Relaxed crystal structures

AlTa3N4 (Pm-3m), relaxed in r2SCAN:
{"group": "Pm-3m", "cell": {"a": 4.356}, "sites": [["Al", "1a", 0, 0, 0], ["Ta", "3c", 0, 0.5, 0.5], ["N", "1b", 0.5, 0.5, 0.5], ["N", "3d", 0.5, 0, 0]]}

ZnAl5As6 (P31m), relaxed in r2SCAN:
{"group": "P31m", "cell": {"a": 6.901, "c": 6.637}, "sites": [["Zn", "1a", 0, 0, 0], ["Al", "2b", "1/3", "2/3", -0.0062], ["Al", "3c", 0.3318, 0, 0.4958], ["As", "1a", 0, 0, 0.3671], ["As", "2b", "1/3", "2/3", 0.3655], ["As", "3c", 0.3324, 0, 0.8657]]}

Mn3Al5N8 (P3m1), relaxed in r2SCAN:
{"group": "P3m1", "cell": {"a": 6.277, "c": 5.087}, "sites": [["Al", "1a", 0, 0, 0], ["Mn", "3d", 0.5004, 0.4996, -0.0108], ["N", "1a", 0, 0, 0.3719], ["N", "3d", 0.4998, 0.5002, 0.3883], ["Al", "1c", "2/3", "1/3", 0.4867], ["Al", "3d", 0.1656, 0.8344, 0.4933], ["N", "1c", "2/3", "1/3", 0.8727], ["N", "3d", 0.1607, 0.8393, 0.8669]]}

ZnGa3Al2As6 (P31m), relaxed in r2SCAN:
{"group": "P31m", "cell": {"a": 6.893, "c": 6.622}, "sites": [["Zn", "1a", 0, 0, 0], ["Al", "2b", "1/3", "2/3", -0.0058], ["Ga", "3c", 0.3317, 0, 0.5024], ["As", "1a", 0, 0, 0.3684], ["As", "2b", "1/3", "2/3", 0.3683], ["As", "3c", 0.3318, 0, 0.8705]]}

Fe3Al7N10 (R3m), relaxed in r2SCAN:
{"group": "R3m", "cell": {"a": 3.111, "c": 75.851}, "sites": [["Fe", "3a", 0, 0, 0], ["N", "3a", 0, 0, 0.0256], ["Fe", "3a", 0, 0, 0.7008], ["N", "3a", 0, 0, 0.7264], ["Fe", "3a", 0, 0, 0.4017], ["N", "3a", 0, 0, 0.4279], ["Al", "3a", 0, 0, 0.1022], ["N", "3a", 0, 0, 0.1273], ["Al", "3a", 0, 0, 0.4683], ["N", "3a", 0, 0, 0.4934], ["Al", "3a", 0, 0, 0.1678], ["N", "3a", 0, 0, 0.1928], ["Al", "3a", 0, 0, 0.5339], ["N", "3a", 0, 0, 0.559], ["Al", "3a", 0, 0, 0.2334], ["N", "3a", 0, 0, 0.2584], ["Al", "3a", 0, 0, 0.5995], ["N", "3a", 0, 0, 0.6246], ["Al", "3a", 0, 0, 0.299], ["N", "3a", 0, 0, 0.3241]]}

MnFeAl4N6 (R3m), relaxed in r2SCAN:
{"group": "R3m", "cell": {"a": 3.11, "c": 45.574}, "sites": [["Fe", "3a", 0, 0, 0], ["N", "3a", 0, 0, 0.0429], ["Mn", "3a", 0, 0, 0.3896], ["N", "3a", 0, 0, 0.433], ["Al", "3a", 0, 0, 0.7788], ["N", "3a", 0, 0, 0.8205], ["Al", "3a", 0, 0, 0.5001], ["N", "3a", 0, 0, 0.5417], ["Al", "3a", 0, 0, 0.888], ["N", "3a", 0, 0, 0.9297], ["Al", "3a", 0, 0, 0.6094], ["N", "3a", 0, 0, 0.651]]}

MnFeAl4N6 (R3m), relaxed in PBEsol:
{"group": "R3m", "cell": {"a": 3.078, "c": 44.418}, "sites": [["Fe", "3a", 0, 0, 0], ["N", "3a", 0, 0, 0.0408], ["Mn", "3a", 0, 0, 0.3833], ["N", "3a", 0, 0, 0.4271], ["Al", "3a", 0, 0, 0.7734], ["N", "3a", 0, 0, 0.8164], ["Al", "3a", 0, 0, 0.4966], ["N", "3a", 0, 0, 0.5394], ["Al", "3a", 0, 0, 0.8863], ["N", "3a", 0, 0, 0.9292], ["Al", "3a", 0, 0, 0.6096], ["N", "3a", 0, 0, 0.6529]]}

ZnGa3Al2As6 (P-4m2), relaxed in r2SCAN:
{"group": "P-4m2", "cell": {"a": 3.976, "c": 17.257}, "sites": [["Zn", "1a", 0, 0, 0], ["Ga", "2f", 0.5, 0.5, 0.167], ["Al", "2e", 0, 0, 0.334], ["Ga", "1c", 0.5, 0.5, 0.5], ["As", "2g", 0, 0.5, 0.085], ["As", "2g", 0, 0.5, 0.7484], ["As", "2g", 0, 0.5, 0.4171]]}

FeAl2TiN4 (P3m1), relaxed in r2SCAN:
{"group": "P3m1", "cell": {"a": 3.08, "c": 40.108}, "sites": [["Ti", "1b", "1/3", "2/3", 0], ["N", "1c", "2/3", "1/3", 0.0319], ["Ti", "1a", 0, 0, 0.0623], ["N", "1b", "1/3", "2/3", 0.0918], ["Ti", "1c", "2/3", "1/3", 0.121], ["N", "1a", 0, 0, 0.1514], ["Ti", "1b", "1/3", "2/3", 0.182], ["N", "1c", "2/3", "1/3", 0.211], ["Fe", "1a", 0, 0, 0.2346], ["N", "1a", 0, 0, 0.2817], ["Fe", "1b", "1/3", "2/3", 0.2982], ["N", "1b", "1/3", "2/3", 0.3462], ["Fe", "1c", "2/3", "1/3", 0.3631], ["N", "1c", "2/3", "1/3", 0.4113], ["Fe", "1a", 0, 0, 0.4283], ["N", "1a", 0, 0, 0.4778], ["Al", "1b", "1/3", "2/3", 0.4925], ["N", "1b", "1/3", "2/3", 0.5399], ["Al", "1a", 0, 0, 0.5548], ["N", "1a", 0, 0, 0.6022], ["Al", "1b", "1/3", "2/3", 0.6172], ["N", "1b", "1/3", "2/3", 0.6645], ["Al", "1a", 0, 0, 0.6795], ["N", "1a", 0, 0, 0.7268], ["Al", "1b", "1/3", "2/3", 0.7418], ["N", "1b", "1/3", "2/3", 0.7892], ["Al", "1a", 0, 0, 0.8042], ["N", "1a", 0, 0, 0.8515], ["Al", "1b", "1/3", "2/3", 0.8665], ["N", "1b", "1/3", "2/3", 0.9139], ["Al", "1a", 0, 0, 0.9289], ["N", "1a", 0, 0, 0.976]]}

Fe3Al4Ti9N16 (P3m1), relaxed in r2SCAN:
{"group": "P3m1", "cell": {"a": 3.04, "c": 39.835}, "sites": [["Ti", "1b", "1/3", "2/3", 0], ["N", "1c", "2/3", "1/3", 0.0322], ["Ti", "1a", 0, 0, 0.0629], ["N", "1b", "1/3", "2/3", 0.093], ["Ti", "1c", "2/3", "1/3", 0.123], ["N", "1a", 0, 0, 0.1536], ["Ti", "1b", "1/3", "2/3", 0.184], ["N", "1c", "2/3", "1/3", 0.2143], ["Ti", "1a", 0, 0, 0.2447], ["N", "1b", "1/3", "2/3", 0.275], ["Ti", "1c", "2/3", "1/3", 0.3053], ["N", "1a", 0, 0, 0.3357], ["Ti", "1b", "1/3", "2/3", 0.3662], ["N", "1c", "2/3", "1/3", 0.3964], ["Ti", "1a", 0, 0, 0.4266], ["N", "1b", "1/3", "2/3", 0.4571], ["Ti", "1c", "2/3", "1/3", 0.4879], ["N", "1a", 0, 0, 0.5177], ["Fe", "1b", "1/3", "2/3", 0.5422], ["N", "1b", "1/3", "2/3", 0.5896], ["Fe", "1c", "2/3", "1/3", 0.6071], ["N", "1c", "2/3", "1/3", 0.6554], ["Fe", "1a", 0, 0, 0.6735], ["N", "1a", 0, 0, 0.7232], ["Al", "1b", "1/3", "2/3", 0.7384], ["N", "1b", "1/3", "2/3", 0.786], ["Al", "1a", 0, 0, 0.8016], ["N", "1a", 0, 0, 0.8492], ["Al", "1b", "1/3", "2/3", 0.8647], ["N", "1b", "1/3", "2/3", 0.9123], ["Al", "1a", 0, 0, 0.9279], ["N", "1a", 0, 0, 0.9753]]}

Fe2Al3Ti5N10 (P3m1), relaxed in r2SCAN:
{"group": "P3m1", "cell": {"a": 3.047, "c": 49.84}, "sites": [["Ti", "1b", "1/3", "2/3", 0], ["N", "1c", "2/3", "1/3", 0.0257], ["Ti", "1a", 0, 0, 0.0502], ["N", "1b", "1/3", "2/3", 0.0742], ["Ti", "1c", "2/3", "1/3", 0.0981], ["N", "1a", 0, 0, 0.1226], ["Ti", "1b", "1/3", "2/3", 0.1469], ["N", "1c", "2/3", "1/3", 0.171], ["Ti", "1a", 0, 0, 0.1952], ["N", "1b", "1/3", "2/3", 0.2194], ["Ti", "1c", "2/3", "1/3", 0.2438], ["N", "1a", 0, 0, 0.2679], ["Ti", "1b", "1/3", "2/3", 0.292], ["N", "1c", "2/3", "1/3", 0.3163], ["Ti", "1a", 0, 0, 0.3407], ["N", "1b", "1/3", "2/3", 0.3648], ["Ti", "1c", "2/3", "1/3", 0.3889], ["N", "1a", 0, 0, 0.4132], ["Ti", "1b", "1/3", "2/3", 0.4378], ["N", "1c", "2/3", "1/3", 0.4616], ["Fe", "1a", 0, 0, 0.4811], ["N", "1a", 0, 0, 0.5189], ["Fe", "1b", "1/3", "2/3", 0.5328], ["N", "1b", "1/3", "2/3", 0.5714], ["Fe", "1c", "2/3", "1/3", 0.5855], ["N", "1c", "2/3", "1/3", 0.6242], ["Fe", "1a", 0, 0, 0.6385], ["N", "1a", 0, 0, 0.6782], ["Al", "1b", "1/3", "2/3", 0.6903], ["N", "1b", "1/3", "2/3", 0.7284], ["Al", "1a", 0, 0, 0.7407], ["N", "1a", 0, 0, 0.7788], ["Al", "1b", "1/3", "2/3", 0.7912], ["N", "1b", "1/3", "2/3", 0.8292], ["Al", "1a", 0, 0, 0.8416], ["N", "1a", 0, 0, 0.8796], ["Al", "1b", "1/3", "2/3", 0.892], ["N", "1b", "1/3", "2/3", 0.9301], ["Al", "1a", 0, 0, 0.9425], ["N", "1a", 0, 0, 0.9804]]}
